Relaxed point defects in CsRbSi2Te4 (Fmm2)

Each is one defect in a periodic cell, named by the atoms that it adds and removes. Nearby atoms may have rearranged, and its site needn't be the most stable one. Unless it was free, the lattice is the bulk crystal's, which may come from another functional.

One interstitial Si atom (Cs6Rb6Si13Te24, charge -1, atomic moments summing to 0.4 μB), relaxed in r2SCAN:
49
Lattice="-7.2528 7.5393 0 7.2528 7.5393 0 -7.2528 0 -19.3101" pbc="T T T"
Rb -9.185 7.561 -19.073
Rb -4.922 7.639 -18.718
Si -13.105 7.51 -18.052
Si -1.053 7.51 -18.066
Te -7.144 5.248 -16.915
Te -7.211 9.959 -16.886
Cs -3.541 3.768 -16.21
Cs -3.483 11.345 -16.205
Te -11.8 7.554 -16
Te -2.359 7.551 -16.014
Si -7.179 6.375 -14.73
Si -7.232 8.823 -14.707
Te -5.173 5.712 -13.276
Te -5.285 9.62 -13.24
Te -8.997 5.573 -13.137
Te -9.095 9.472 -13.081
Rb -2.055 7.625 -12.38
Rb 2.337 7.563 -12.186
Si -5.993 7.646 -11.766
Si -8.421 7.512 -11.463
Te 0 9.912 -10.428
Te 0.092 5.142 -10.296
Cs -3.678 4.105 -10.117
Te -4.631 7.737 -9.724
Cs -3.501 11.51 -9.659
Te -3.18 0.643 -8.765
Si 0.169 8.746 -8.256
Si -0.095 6.346 -8.172
Si 2.281 9.215 -7.382
Te -2.219 5.734 -6.838
Te -1.567 9.702 -6.643
Te 1.556 5.413 -6.395
Rb -5.36 7.489 -6.223
Rb -2.21 14.72 -5.511
Si -1.551 7.602 -5.217
Te 2.119 9.081 -4.833
Si 0.67 7 -4.572
Te 0.081 2.144 -4.021
Te 0.168 12.519 -3.846
Te -3.109 7.855 -3.355
Cs -3.658 11.49 -3.326
Cs -2.931 4.206 -3.155
Te 0.701 6.133 -2.293
Si 0.165 1.125 -1.811
Si 0.174 13.76 -1.754
Te -1.75 1.91 -0.287
Te -5.197 9.464 -0.263
Te -5.179 5.507 -0.189
Te -1.76 13.072 -0.225

One interstitial Si atom (Cs6Rb6Si13Te24, charge -3, atomic moments summing to 0.5 μB), loosely relaxed in r2SCAN:
49
Lattice="-7.2528 7.5393 0 7.2528 7.5393 0 -7.2528 0 -19.3101" pbc="T T T"
Rb -5.143 7.268 -18.633
Rb -9.305 7.391 -18.481
Si -13.317 7.621 -18.124
Si -1.233 7.554 -17.819
Te -7.164 4.636 -16.867
Cs -3.786 11.328 -16.461
Te -7.186 9.37 -16.276
Te -12.019 7.603 -16.053
Cs -3.224 3.764 -15.936
Te -3.599 7.595 -15.428
Si -6.989 5.904 -14.746
Si -5.896 8.022 -14.47
Te -9.294 5.853 -13.531
Te -5.144 10.663 -13.079
Si -7.425 11.662 -12.998
Te -5.61 4.81 -12.826
Te -9.189 9.785 -12.554
Rb 2.192 7.686 -12.297
Rb -2.179 7.866 -12.277
Si -6.076 7.242 -12.1
Si -8.418 7.469 -11.747
Te -0.11 5.425 -10.492
Te 0.033 10.094 -10.087
Te -4.892 7.612 -9.914
Te -9.621 7.259 -9.576
Cs -3.847 11.292 -9.648
Cs -3.564 3.847 -9.524
Si -0.028 6.441 -8.098
Si -0.046 8.892 -7.964
Te -1.952 5.705 -6.475
Te 1.901 5.702 -6.478
Te -1.999 9.682 -6.436
Te 1.899 9.685 -6.43
Rb -5.131 7.596 -6.069
Rb -2.222 0.065 -5.923
Si -1.263 7.68 -5.014
Si 1.184 7.67 -5.029
Te -0.017 2.363 -3.951
Te -0.005 12.793 -3.951
Cs -3.575 3.856 -3.223
Cs -3.645 11.426 -3.205
Te 2.5 7.673 -2.964
Te -2.544 7.66 -2.93
Si -0.022 1.239 -1.744
Si 0.01 13.88 -1.735
Te -5.245 5.646 -0.299
Te -5.314 9.571 -0.317
Te 5.315 9.433 -0.22
Te -1.805 13.092 -0.136

One interstitial Te atom (Cs6Rb6Si12Te25, charge +2), relaxed in r2SCAN:
49
Lattice="-7.2528 7.5393 0 7.2528 7.5393 0 -7.2528 0 -19.3101" pbc="T T T"
Rb -5.274 7.693 -18.713
Rb -9.559 7.533 -18.556
Si -13.456 7.376 -17.892
Si -1.406 7.427 -17.938
Te -7.418 10.168 -16.741
Te -7.277 5.409 -16.581
Cs -4.022 3.586 -16.19
Cs -3.411 11.192 -16.164
Te -2.793 7.402 -15.919
Te -12.169 7.297 -15.792
Si -7.334 9.042 -14.586
Si -7.181 6.601 -14.466
Rb -0.462 5.393 -14.147
Te -5.442 10.023 -13.116
Te -5.12 6.097 -13.003
Te -9.288 9.704 -13.025
Te -8.986 5.799 -12.825
Rb 2.305 7.589 -12.161
Si -5.979 8.047 -11.648
Si -8.405 7.872 -11.467
Te -2.136 7.368 -10.398
Te 0.125 5.093 -10.162
Te -0.334 9.492 -10.249
Cs -3.664 3.932 -9.611
Cs -3.331 11.788 -9.55
Te -4.767 8.19 -9.47
Te -9.59 7.924 -9.337
Si 0.03 6.162 -7.913
Si -0.058 8.598 -7.888
Te 1.886 9.495 -6.564
Te -1.996 9.378 -6.485
Te -1.867 5.42 -6.4
Te 1.984 5.529 -6.443
Rb -2.12 0.047 -5.647
Rb -5.119 7.468 -5.56
Si -1.212 7.455 -4.95
Si 1.245 7.519 -4.99
Te -0.06 12.597 -3.819
Te -0.017 2.356 -3.74
Cs -3.645 3.77 -3.078
Cs -3.688 11.261 -3.093
Te 2.572 7.569 -2.975
Te -2.487 7.504 -2.895
Si -0.111 13.753 -1.662
Si -0.077 1.13 -1.629
Te 5.188 5.506 -0.153
Te 5.259 9.427 -0.103
Te 1.755 12.975 -0.075
Te -5.445 9.352 -0.026

One interstitial Te atom (Cs6Rb6Si12Te25, charge -2), loosely relaxed in r2SCAN:
49
Lattice="-7.2528 7.5393 0 7.2528 7.5393 0 -7.2528 0 -19.3101" pbc="T T T"
Rb -5.166 7.553 -18.657
Rb -9.422 7.214 -18.537
Si -13.322 7.897 -17.935
Si -1.287 7.965 -17.948
Te -7.124 4.894 -16.696
Te -7.382 9.47 -16.666
Te -11.915 8.115 -15.965
Te -2.702 8.212 -15.989
Cs -3.105 4.23 -15.923
Cs -4.489 11.761 -15.74
Si -7.238 5.959 -14.507
Si -7.346 8.411 -14.456
Te -7.49 12.536 -13.628
Te -9.143 5.071 -13.016
Te -5.313 5.273 -12.964
Te -9.299 9.031 -12.952
Te -5.549 9.217 -12.824
Rb 1.941 7.491 -12.349
Rb -2.275 7.6 -12.314
Si -8.586 7.064 -11.509
Si -6.129 7.161 -11.445
Te -0.124 5.242 -10.522
Te -0.114 9.888 -10.166
Cs -3.511 3.524 -9.778
Cs -3.986 11.069 -9.641
Te -9.928 7.142 -9.462
Te -4.864 7.202 -9.349
Si -0.05 6.189 -8.108
Si -0.054 8.676 -8.04
Te 1.888 9.515 -6.527
Te -1.956 5.59 -6.4
Te 1.904 5.567 -6.431
Te -1.915 9.537 -6.443
Rb -2.176 15.051 -5.855
Rb -5.051 7.539 -5.725
Si -1.223 7.561 -4.97
Si 1.229 7.56 -5.017
Te 0.007 2.434 -3.984
Te -0.018 12.792 -3.728
Cs -3.639 3.858 -3.299
Cs -3.629 11.399 -3.251
Te 2.564 7.629 -2.96
Te -2.479 7.635 -2.862
Si 0.008 1.418 -1.757
Si -0.046 14.057 -1.633
Te 1.946 2.16 -0.26
Te -1.887 2.288 -0.273
Te -5.469 5.788 -0.002
Te 5.3 5.896 -0.05

One interstitial Te atom (Cs6Rb6Si12Te25, charge +1, atomic moments summing to 0.6 μB), loosely relaxed in r2SCAN:
49
Lattice="-7.2528 7.5393 0 7.2528 7.5393 0 -7.2528 0 -19.3101" pbc="T T T"
Rb -5.274 7.713 -18.715
Rb -9.556 7.539 -18.571
Si -13.459 7.366 -17.892
Si -1.404 7.419 -17.949
Te -7.429 10.197 -16.722
Te -7.273 5.425 -16.59
Cs -4.019 3.578 -16.155
Cs -3.409 11.202 -16.116
Te -2.781 7.393 -15.926
Te -12.206 7.292 -15.776
Si -7.345 9.047 -14.571
Si -7.174 6.609 -14.458
Rb -0.53 5.438 -13.968
Te -5.461 10.023 -13.104
Te -5.102 6.119 -13.021
Te -9.306 9.686 -13.024
Te -8.984 5.789 -12.84
Rb 2.279 7.592 -12.048
Si -5.98 8.037 -11.624
Si -8.401 7.855 -11.466
Te -2.242 7.249 -10.308
Te 0.146 5.081 -10.172
Te 0.009 9.788 -10.206
Cs -3.756 3.916 -9.587
Cs -3.225 11.694 -9.543
Te -4.814 8.16 -9.433
Te -9.558 7.9 -9.33
Si 0 6.235 -7.987
Si -0.038 8.664 -8.006
Te 1.948 5.521 -6.48
Te -1.968 9.391 -6.503
Te 1.883 9.464 -6.52
Te -1.876 5.444 -6.44
Rb 5.083 7.554 -5.667
Rb -5.102 7.464 -5.633
Si -1.211 7.458 -4.986
Si 1.238 7.496 -5.005
Te -0.019 2.33 -3.754
Te -0.053 12.614 -3.823
Cs -3.662 3.734 -3.156
Cs -3.687 11.248 -3.169
Te 2.543 7.513 -2.957
Te -2.508 7.485 -2.929
Si -0.108 13.751 -1.661
Si -0.077 1.125 -1.633
Te 5.186 5.496 -0.163
Te 5.266 9.432 -0.102
Te 1.763 12.968 -0.081
Te -5.454 9.355 -0.02

One interstitial Te atom (Cs6Rb6Si12Te25, charge -1, atomic moments summing to 0.5 μB), loosely relaxed in r2SCAN:
49
Lattice="-7.2528 7.5393 0 7.2528 7.5393 0 -7.2528 0 -19.3101" pbc="T T T"
Rb -9.484 7.386 -18.604
Rb -5.168 7.439 -18.628
Si -13.335 7.829 -17.934
Si -1.294 7.845 -17.942
Te -7.311 4.943 -16.667
Te -7.33 9.539 -16.709
Cs -3.221 4.115 -15.964
Te -11.979 8.019 -15.928
Te -2.661 8.023 -15.945
Cs -4.221 11.651 -15.926
Si -7.319 6.057 -14.507
Si -7.334 8.51 -14.496
Te -7.369 12.723 -13.994
Te -9.228 5.308 -12.965
Te -5.406 5.321 -12.96
Te -9.236 9.255 -12.937
Te -5.448 9.274 -12.926
Rb 2.056 7.441 -12.286
Rb -2.205 7.465 -12.279
Si -8.554 7.268 -11.478
Si -6.101 7.272 -11.472
Te -0.059 5.145 -10.213
Te -0.048 9.863 -10.188
Cs -3.564 3.54 -9.682
Cs -3.799 11.072 -9.688
Te -9.857 7.261 -9.412
Te -4.796 7.264 -9.404
Si -0.04 6.272 -8.025
Si -0.038 8.731 -8.028
Te 1.88 5.537 -6.47
Te -1.953 5.556 -6.453
Te -1.937 9.493 -6.463
Te 1.882 9.482 -6.485
Rb -5.118 7.532 -5.759
Rb -2.191 15.051 -5.793
Si -1.253 7.524 -4.982
Si 1.201 7.516 -4.998
Te -0.046 2.441 -3.943
Te -0.039 12.78 -3.749
Cs -3.699 3.802 -3.226
Cs -3.622 11.33 -3.203
Te 2.532 7.541 -2.955
Te -2.567 7.558 -2.926
Si -0.048 1.391 -1.731
Si -0.059 14.025 -1.639
Te -1.954 2.199 -0.213
Te 1.872 2.158 -0.216
Te -5.433 5.776 -0.054
Te 5.291 5.808 -0.07

Cs in place of one Si atom (Cs7Rb6Si11Te24, charge +1), relaxed in r2SCAN:
48
Lattice="-7.2528 7.5393 0 7.2528 7.5393 0 -7.2528 0 -19.3101" pbc="T T T"
Rb -9.517 7.715 -18.524
Si -2.653 7.83 -18.515
Te -7.203 9.88 -16.774
Cs -6.826 0.653 -16.748
Te -7.287 4.877 -16.727
Cs -3.489 4.087 -16.408
Te -3.557 7.86 -16.315
Cs -3.854 11.67 -16.1
Te -10.991 8.059 -14.957
Si -7.139 8.564 -14.745
Si -7.137 6.1 -14.629
Te -9.174 9.159 -13.249
Te -5.137 5.551 -13.098
Te -8.93 5.212 -12.977
Te -5.545 9.506 -12.968
Rb -2.188 7.656 -12.111
Rb 2.148 7.456 -11.699
Si -5.995 7.414 -11.557
Si -8.394 7.19 -11.533
Te -0.067 5.075 -10.261
Te -0.022 9.961 -10.21
Cs -3.652 3.754 -9.585
Cs -3.643 11.232 -9.568
Te -4.768 7.482 -9.464
Te -9.583 7.443 -9.441
Si 0.036 6.259 -8.105
Si 0.058 8.722 -8.094
Te 2.02 5.541 -6.647
Te 1.997 9.462 -6.591
Te -1.817 5.522 -6.511
Te -1.792 9.445 -6.493
Rb -9.21 7.75 -5.775
Rb -4.945 7.659 -5.698
Si 1.388 7.472 -5.107
Si -1.064 7.46 -5.026
Te 0.156 2.594 -3.763
Te 0.152 13.07 -3.725
Cs -3.205 11.233 -3.335
Cs -3.851 3.719 -3.138
Te 2.757 7.443 -3.085
Te -2.312 7.402 -2.927
Si 0.406 1.475 -1.577
Si -6.859 6.593 -1.519
Rb 0.427 5.448 -1.237
Te -1.736 2.316 -0.205
Te 2.25 2.426 -0.214
Te 5.492 5.798 -0.179
Te -5.168 5.611 -0.014

Cs in place of one Si atom (Cs7Rb6Si11Te24, charge -1, atomic moments summing to 1 μB), loosely relaxed in r2SCAN:
48
Lattice="-7.2528 7.5393 0 7.2528 7.5393 0 -7.2528 0 -19.3101" pbc="T T T"
Rb -9.384 7.505 -18.672
Rb -5.104 7.57 -18.74
Si -13.279 7.53 -17.916
Si -1.224 7.563 -17.935
Te -7.233 9.934 -16.792
Te -7.166 5.156 -16.746
Cs -3.611 3.736 -16.144
Cs -3.546 11.282 -16.112
Te -11.93 7.511 -15.875
Te -2.604 7.472 -15.924
Si -7.091 6.346 -14.616
Si -7.263 8.775 -14.639
Te -9.285 9.29 -13.154
Te -5.103 5.843 -13.111
Te -8.873 5.412 -12.971
Te -5.501 9.737 -13.045
Rb -2.207 7.798 -12.416
Rb 2.091 7.335 -12.278
Si -5.966 7.703 -11.557
Si -8.411 7.516 -11.539
Te -0.1 10.446 -11.426
Te -0.027 4.676 -10.089
Cs -3.915 3.838 -9.634
Te -9.785 7.623 -9.523
Te -4.657 7.691 -9.496
Cs -3.449 11.389 -9.368
Cs -0.183 8.156 -8.716
Si -0.074 4.606 -7.608
Te -2.049 5.664 -6.421
Te 2.169 9.703 -6.37
Te 1.899 5.534 -6.316
Te -2.158 9.827 -6.185
Rb -2.17 0.094 -5.705
Rb -5.091 7.703 -5.666
Si 1.209 7.784 -5.1
Si -1.238 7.807 -5.049
Te -0.004 12.787 -3.818
Te 0.006 2.483 -3.736
Cs -3.674 3.738 -3.236
Cs -3.615 11.293 -3.056
Te 2.445 7.508 -2.98
Te -2.431 7.461 -2.921
Si 0.014 13.919 -1.671
Si 0.017 1.293 -1.619
Te -1.895 2.024 -0.06
Te -5.346 5.588 -0.112
Te 5.351 5.629 -0.131
Te -5.333 9.532 -0.031

Cs in place of one Si atom (Cs7Rb6Si11Te24, charge +2, atomic moments summing to 0.6 μB), relaxed in r2SCAN:
48
Lattice="-7.2528 7.5393 0 7.2528 7.5393 0 -7.2528 0 -19.3101" pbc="T T T"
Rb -9.228 7.739 -18.492
Si -2.668 7.837 -18.533
Te -7.267 4.968 -16.774
Te -7.202 10.042 -16.696
Cs -6.991 1.045 -16.458
Cs -3.485 4.112 -16.41
Te -3.692 7.917 -16.412
Cs -3.873 11.786 -16.082
Te -10.948 8.059 -15.018
Si -7.107 6.182 -14.651
Si -7.129 8.656 -14.702
Te -9.194 9.175 -13.24
Te -5.105 5.61 -13.149
Te -8.878 5.226 -13.028
Te -5.526 9.554 -12.927
Rb -2.152 7.58 -11.968
Rb 2.176 7.374 -11.729
Si -5.976 7.433 -11.556
Si -8.372 7.188 -11.548
Te -0.023 5 -10.212
Te 0.022 9.902 -10.19
Cs -3.624 3.709 -9.563
Te -9.577 7.404 -9.468
Cs -3.598 11.187 -9.519
Te -4.788 7.439 -9.442
Si 0.071 6.208 -8.075
Si 0.088 8.672 -8.071
Te 2.047 5.49 -6.603
Te 2.029 9.416 -6.571
Te -1.787 5.479 -6.48
Te -1.762 9.399 -6.463
Rb -9.212 7.655 -5.845
Rb -4.929 7.6 -5.704
Si 1.423 7.436 -5.082
Si -1.025 7.417 -4.998
Te 0.099 2.634 -3.833
Te 0.119 12.938 -3.728
Cs -3.261 11.138 -3.399
Cs -3.823 3.721 -3.202
Te 2.807 7.415 -3.062
Te -2.259 7.352 -2.884
Si 0.193 1.452 -1.7
Si 0.16 14.15 -1.617
Rb 0.53 5.369 -1.26
Te 5.332 5.773 -0.278
Te -5.044 9.562 -0.289
Te -1.788 2.348 -0.221
Te -5.224 6.134 0.001

Cs in place of one Si atom (Cs7Rb6Si11Te24, charge -2, atomic moments summing to 0.5 μB), relaxed in r2SCAN:
48
Lattice="-7.2528 7.5393 0 7.2528 7.5393 0 -7.2528 0 -19.3101" pbc="T T T"
Rb -9.371 7.708 -18.706
Rb -5.109 7.719 -18.691
Si -13.269 7.483 -17.975
Si -1.217 7.486 -17.971
Te -7.247 10.22 -16.752
Te -7.248 5.446 -16.722
Cs -3.871 3.693 -16.034
Te -11.891 7.384 -15.965
Te -2.584 7.386 -15.955
Cs -3.354 11.225 -16.01
Si -7.252 6.649 -14.58
Si -7.248 9.094 -14.579
Te -9.151 5.938 -13.058
Te -5.366 5.92 -13.05
Te -5.34 9.849 -13.035
Te -9.154 9.863 -13.039
Rb -2.215 7.6 -12.409
Rb 2.204 7.626 -12.429
Si -8.489 7.879 -11.536
Si -6.021 7.87 -11.533
Te -0.014 10.08 -11.518
Te -0.007 4.093 -9.791
Cs -4.204 3.819 -9.601
Cs -3.071 11.361 -9.603
Te -4.673 7.745 -9.499
Te -9.848 7.756 -9.508
Cs -0.001 7.792 -8.746
Si -0.015 4.262 -7.348
Te 1.976 5.447 -6.302
Te -2.001 5.481 -6.336
Te -2.105 9.636 -6.287
Te 2.111 9.599 -6.303
Rb -2.173 0.083 -5.742
Rb -5.079 7.652 -5.742
Si -1.227 7.662 -5.052
Si 1.22 7.648 -5.046
Te 0 12.748 -3.882
Te 0 2.429 -3.781
Cs -3.683 3.661 -3.199
Cs -3.568 11.201 -3.173
Te -2.441 7.406 -2.913
Te 2.434 7.407 -2.9
Si 0.005 1.258 -1.657
Si 0.006 13.887 -1.733
Te -5.331 5.583 -0.204
Te -1.906 13.126 -0.197
Te -1.888 1.977 -0.064
Te -5.353 9.515 -0.064

Cs in place of one Te atom (Cs7Rb6Si12Te23, charge +1), relaxed in r2SCAN:
48
Lattice="-7.2528 7.5393 0 7.2528 7.5393 0 -7.2528 0 -19.3101" pbc="T T T"
Te -9.131 2.022 -19.283
Te -5.392 13.123 -19.254
Te -12.523 9.525 -19.238
Rb -9.409 7.456 -18.471
Rb -5.095 7.494 -18.437
Si -13.266 7.568 -17.757
Si -1.212 7.589 -17.781
Te -7.243 4.96 -16.646
Te -7.24 9.746 -16.51
Cs -3.534 3.733 -15.953
Cs -3.696 11.288 -15.943
Te -11.962 7.537 -15.707
Te -2.523 7.579 -15.737
Si -7.246 6.041 -14.46
Si -7.23 8.491 -14.407
Te -5.376 5.204 -12.889
Te -9.148 5.307 -12.904
Te -5.257 9.127 -12.909
Te -9.107 9.231 -12.832
Rb -2.149 7.105 -12.153
Rb 2.137 7.174 -12.099
Si -8.422 7.236 -11.405
Si -5.981 7.184 -11.406
Te -0.031 9.645 -10.35
Te -0.193 4.646 -10.225
Cs -3.865 10.951 -9.814
Cs -3.615 3.274 -9.395
Te -9.767 7.1 -9.35
Te -4.673 7.16 -9.328
Si -0.337 8.414 -8.253
Si -0.217 6.027 -8.219
Cs -7.212 4.813 -7.674
Te 2.051 5.998 -6.914
Te -2.22 9.42 -6.767
Te -1.787 5.464 -6.27
Si 1.014 8.255 -6.338
Te 2.453 10.104 -5.673
Rb -2.067 0.359 -5.648
Rb -4.869 7.534 -5.322
Si -1.044 7.713 -5.212
Te 0.019 12.846 -3.684
Te 0.15 2.497 -3.617
Cs -3.464 11.305 -3.111
Te -1.827 7.826 -2.906
Cs -3.218 4.22 -2.77
Si 0.075 1.315 -1.475
Si 0.002 13.951 -1.505
Te 5.327 5.649 -0.007

Cs in place of one Te atom (Cs7Rb6Si12Te23, charge -1), loosely relaxed in r2SCAN:
48
Lattice="-7.2528 7.5393 0 7.2528 7.5393 0 -7.2528 0 -19.3101" pbc="T T T"
Rb -9.318 7.473 -18.764
Rb -5.038 7.524 -18.645
Si -13.218 7.509 -17.932
Si -1.163 7.509 -17.929
Te -7.223 5.067 -16.733
Te -7.233 9.819 -16.602
Cs -3.57 3.662 -16.108
Cs -3.583 11.211 -16.054
Te -2.467 7.44 -15.871
Te -11.903 7.45 -15.879
Si -7.228 6.167 -14.551
Si -7.227 8.613 -14.473
Te -9.125 5.392 -13.004
Te -5.315 5.366 -13.04
Te -5.283 9.305 -12.951
Te -9.144 9.31 -12.907
Rb -2.079 7.251 -12.218
Rb 2.127 7.331 -12.141
Si -8.413 7.304 -11.474
Si -5.961 7.3 -11.507
Te -0.179 9.774 -10.48
Te -0.036 4.921 -10.207
Cs -3.548 3.383 -9.561
Cs -3.774 11.043 -9.533
Te -9.658 7.145 -9.358
Te -4.65 7.181 -9.439
Si 0.367 8.719 -8.185
Si -0.05 6.321 -8.139
Cs -6.916 4.759 -7.706
Te -1.748 9.41 -6.674
Te 1.928 5.768 -6.574
Te -1.969 5.488 -6.521
Rb -4.959 7.861 -5.712
Rb -2.444 0.38 -5.58
Si 1.307 7.946 -5.123
Si -1.095 7.508 -5.043
Te 0.009 12.909 -3.905
Te -0.021 2.518 -3.725
Cs -3.62 11.443 -3.34
Cs -3.701 3.727 -3.206
Te -2.543 7.628 -3.025
Te 2.372 7.447 -2.858
Si 0.05 13.921 -1.674
Si 0.049 1.292 -1.617
Te -1.853 13.121 -0.154
Te -5.304 5.555 -0.137
Te -5.258 9.494 -0.079
Te -1.84 1.99 -0.031

Rb in place of one Si atom (Cs6Rb7Si11Te24, charge +1), relaxed in r2SCAN:
48
Lattice="-7.2528 7.5393 0 7.2528 7.5393 0 -7.2528 0 -19.3101" pbc="T T T"
Te -12.569 5.682 -19.175
Rb -9.543 7.67 -18.564
Si -2.559 7.843 -18.401
Rb -6.743 0.933 -16.782
Te -7.097 9.718 -16.835
Te -7.203 4.816 -16.702
Cs -3.355 4.038 -16.421
Te -3.338 7.821 -16.158
Cs -3.827 11.623 -16.102
Te -10.986 7.937 -15.053
Si -7.113 8.481 -14.76
Si -7.092 6.029 -14.599
Te -9.194 9.086 -13.334
Te -8.912 5.146 -12.978
Te -5.106 5.525 -13.047
Te -5.592 9.486 -12.954
Rb -2.211 7.703 -12.102
Rb 2.111 7.51 -11.771
Si -8.417 7.153 -11.557
Si -6.017 7.394 -11.538
Te -0.069 5.118 -10.286
Te -0.039 9.996 -10.21
Cs -3.649 3.774 -9.583
Cs -3.678 11.24 -9.588
Te -9.638 7.446 -9.488
Te -4.804 7.501 -9.438
Si 0.045 6.284 -8.123
Si 0.052 8.746 -8.102
Te 2.042 5.585 -6.672
Te 1.975 9.504 -6.587
Te -1.791 5.509 -6.527
Te -1.822 9.433 -6.516
Rb -9.215 7.755 -5.798
Rb -4.955 7.624 -5.671
Si 1.383 7.499 -5.123
Si -1.067 7.458 -5.047
Te 0.098 2.608 -3.744
Te 0.138 13.061 -3.678
Cs -3.266 11.237 -3.42
Te 2.753 7.447 -3.103
Cs -3.901 3.729 -2.978
Te -2.31 7.413 -2.943
Si 0.384 1.488 -1.567
Si 0.322 14.152 -1.476
Rb 0.45 5.472 -1.222
Te 5.315 5.847 -0.302
Te -4.981 9.986 -0.273
Te -1.695 2.347 -0.099

Rb in place of one Si atom (Cs6Rb7Si11Te24, charge -1), relaxed in r2SCAN:
48
Lattice="-7.2528 7.5393 0 7.2528 7.5393 0 -7.2528 0 -19.3101" pbc="T T T"
Rb -5.363 7.353 -18.854
Te -6.39 1.29 -18.55
Rb -9.886 7.46 -18.489
Si -1.556 7.921 -18.252
Te -7.289 9.67 -16.746
Te -7.226 5.142 -16.564
Rb -6.95 13.142 -16.488
Cs -3.512 11.425 -16.235
Te -2.725 7.676 -16.113
Cs -3.766 3.554 -15.963
Te -11.674 7.555 -15.455
Si -7.178 8.762 -14.484
Si -7.146 6.326 -14.432
Te -5.175 9.603 -13.092
Te -5.108 5.687 -12.991
Te -8.924 5.61 -12.752
Te -8.948 9.598 -12.84
Rb -1.924 7.696 -12.454
Rb 2.44 7.614 -12.02
Si -5.768 7.671 -11.505
Si -8.206 7.638 -11.384
Te 0.026 5.203 -10.385
Te 0.036 9.996 -10.343
Cs -3.596 3.866 -9.712
Cs -3.527 11.477 -9.688
Te -4.398 7.705 -9.492
Te -9.446 7.687 -9.283
Si -0.005 6.339 -8.222
Si -0.013 8.791 -8.218
Te -1.922 5.621 -6.669
Te 1.894 5.574 -6.67
Te 1.923 9.485 -6.711
Te -1.902 9.553 -6.651
Rb -5.122 7.605 -5.816
Rb -2.118 0.24 -5.654
Si 1.21 7.544 -5.195
Si -1.223 7.584 -5.165
Te -0.148 12.759 -4.02
Te 0.238 2.393 -3.606
Cs -3.733 3.86 -3.638
Cs -3.539 11.388 -3.155
Te -2.472 7.524 -3.078
Te 2.47 7.626 -3.124
Si 0.066 13.717 -1.743
Si -0.221 1.052 -1.594
Te 4.709 9.427 -0.683
Te -5.207 5.23 -0.566
Te -1.871 13.138 -0.074

Rb in place of one Si atom (Cs6Rb7Si11Te24, charge +2, atomic moments summing to 0.6 μB), loosely relaxed in r2SCAN:
48
Lattice="-7.2528 7.5393 0 7.2528 7.5393 0 -7.2528 0 -19.3101" pbc="T T T"
Te -12.587 6.184 -19.2
Rb -9.263 7.618 -18.47
Si -2.554 7.846 -18.414
Te -7.22 4.913 -16.752
Te -7.111 9.86 -16.782
Rb -6.859 1.194 -16.54
Cs -3.366 4.06 -16.395
Te -3.442 7.874 -16.233
Cs -3.875 11.727 -16.052
Te -10.978 8.006 -15.074
Si -7.121 8.554 -14.738
Si -7.072 6.097 -14.614
Te -9.209 9.099 -13.314
Te -5.073 5.568 -13.1
Te -8.875 5.16 -13.024
Te -5.592 9.516 -12.93
Rb -2.187 7.647 -12.002
Rb 2.124 7.467 -11.749
Si -8.395 7.151 -11.57
Si -5.999 7.397 -11.541
Te -0.056 5.05 -10.255
Te -0.014 9.972 -10.181
Cs -3.638 3.724 -9.581
Te -9.63 7.405 -9.514
Cs -3.661 11.197 -9.55
Te -4.809 7.446 -9.43
Si 0.045 6.241 -8.109
Si 0.07 8.705 -8.086
Te 2.034 5.532 -6.65
Te 1.997 9.47 -6.573
Te -1.795 5.481 -6.501
Te -1.79 9.396 -6.48
Rb -9.221 7.71 -5.841
Rb -4.933 7.586 -5.684
Si 1.409 7.463 -5.117
Si -1.034 7.416 -5.023
Te 0.061 2.669 -3.807
Te 0.121 12.979 -3.694
Cs -3.268 11.135 -3.436
Cs -3.857 3.707 -3.072
Te 2.819 7.444 -3.115
Te -2.255 7.36 -2.901
Si 0.199 1.491 -1.676
Si 0.115 14.19 -1.583
Rb 0.553 5.397 -1.239
Te 5.23 5.817 -0.342
Te -4.982 9.56 -0.33
Te -1.743 2.373 -0.132

Rb in place of one Te atom (Cs6Rb7Si12Te23, charge +1), relaxed in r2SCAN:
48
Lattice="-7.2528 7.5393 0 7.2528 7.5393 0 -7.2528 0 -19.3101" pbc="T T T"
Te -9.136 1.988 -19.303
Te -12.525 9.483 -19.264
Te -5.388 13.087 -19.283
Rb -9.407 7.417 -18.458
Rb -5.09 7.472 -18.492
Si -13.274 7.525 -17.781
Si -1.22 7.546 -17.81
Te -7.199 4.939 -16.648
Te -7.22 9.707 -16.49
Cs -3.513 3.687 -15.976
Cs -3.651 11.25 -15.956
Te -2.535 7.521 -15.768
Te -11.985 7.493 -15.719
Si -7.195 6.006 -14.454
Si -7.211 8.455 -14.388
Te -9.093 5.233 -12.903
Te -5.303 5.197 -12.896
Te -5.256 9.133 -12.875
Te -9.108 9.166 -12.814
Rb -2.115 7.136 -12.152
Rb 2.179 7.115 -12.079
Si -8.388 7.167 -11.399
Si -5.952 7.155 -11.398
Te 0.029 9.624 -10.328
Te -0.177 4.634 -10.208
Cs -3.866 10.884 -9.773
Cs -3.559 3.189 -9.436
Te -9.684 6.992 -9.318
Te -4.7 7.083 -9.288
Si -0.217 6.022 -8.204
Si -0.312 8.407 -8.229
Rb -7.145 4.718 -7.749
Te 2.046 5.974 -6.885
Te -2.158 9.479 -6.74
Si 1.032 8.246 -6.317
Te -1.789 5.496 -6.25
Te 2.459 10.133 -5.741
Rb -2.075 0.321 -5.648
Rb -4.878 7.558 -5.373
Si -1.029 7.739 -5.181
Te 0.048 12.802 -3.727
Te 0.132 2.464 -3.64
Cs -3.485 11.289 -3.162
Te -1.858 7.834 -2.887
Cs -3.213 4.207 -2.814
Si 0.069 1.275 -1.5
Si 0.007 13.911 -1.545
Te 5.324 5.614 -0.05
